Relaxed crystal structures

TaRh3H (Pm-3m), relaxed in r2SCAN:
{"group": "Pm-3m", "cell": {"a": 3.917}, "sites": [["Ta", "1a", 0, 0, 0], ["Rh", "3c", 0, 0.5, 0.5], ["H", "1b", 0.5, 0.5, 0.5]]}

TaRu3H (Pm-3m), relaxed in r2SCAN:
{"group": "Pm-3m", "cell": {"a": 3.917}, "sites": [["Ta", "1a", 0, 0, 0], ["Ru", "3c", 0, 0.5, 0.5], ["H", "1b", 0.5, 0.5, 0.5]]}

SrTaO3 (Pm-3m), relaxed in PBE:
{"group": "Pm-3m", "cell": {"a": 4.061}, "sites": [["Sr", "1a", 0, 0, 0], ["O", "3c", 0, 0.5, 0.5], ["Ta", "1b", 0.5, 0.5, 0.5]]}

TaTc3 (Fm-3m), relaxed in r2SCAN:
{"group": "Fm-3m", "cell": {"a": 6.236}, "sites": [["Ta", "4a", 0, 0, 0], ["Tc", "4b", 0.5, 0.5, 0.5], ["Tc", "8c", 0.25, 0.25, 0.25]]}

TaRu3B (Pm-3m), relaxed in r2SCAN:
{"group": "Pm-3m", "cell": {"a": 4.048}, "sites": [["Ta", "1a", 0, 0, 0], ["Ru", "3c", 0, 0.5, 0.5], ["B", "1b", 0.5, 0.5, 0.5]]}

TaBe3B (Pm-3m), relaxed in r2SCAN:
{"group": "Pm-3m", "cell": {"a": 3.663}, "sites": [["Ta", "1a", 0, 0, 0], ["Be", "3c", 0, 0.5, 0.5], ["B", "1b", 0.5, 0.5, 0.5]]}

TaRuH3 (Pm-3m), relaxed in r2SCAN:
{"group": "Pm-3m", "cell": {"a": 3.436}, "sites": [["Ta", "1a", 0, 0, 0], ["H", "3c", 0, 0.5, 0.5], ["Ru", "1b", 0.5, 0.5, 0.5]]}

SrTaH3 (Pm-3m), relaxed in PBE:
{"group": "Pm-3m", "cell": {"a": 3.941}, "sites": [["Sr", "1a", 0, 0, 0], ["H", "3c", 0, 0.5, 0.5], ["Ta", "1b", 0.5, 0.5, 0.5]]}

KTaH3 (Pm-3m), relaxed in r2SCAN:
{"group": "Pm-3m", "cell": {"a": 3.983}, "sites": [["K", "1a", 0, 0, 0], ["H", "3c", 0, 0.5, 0.5], ["Ta", "1b", 0.5, 0.5, 0.5]]}
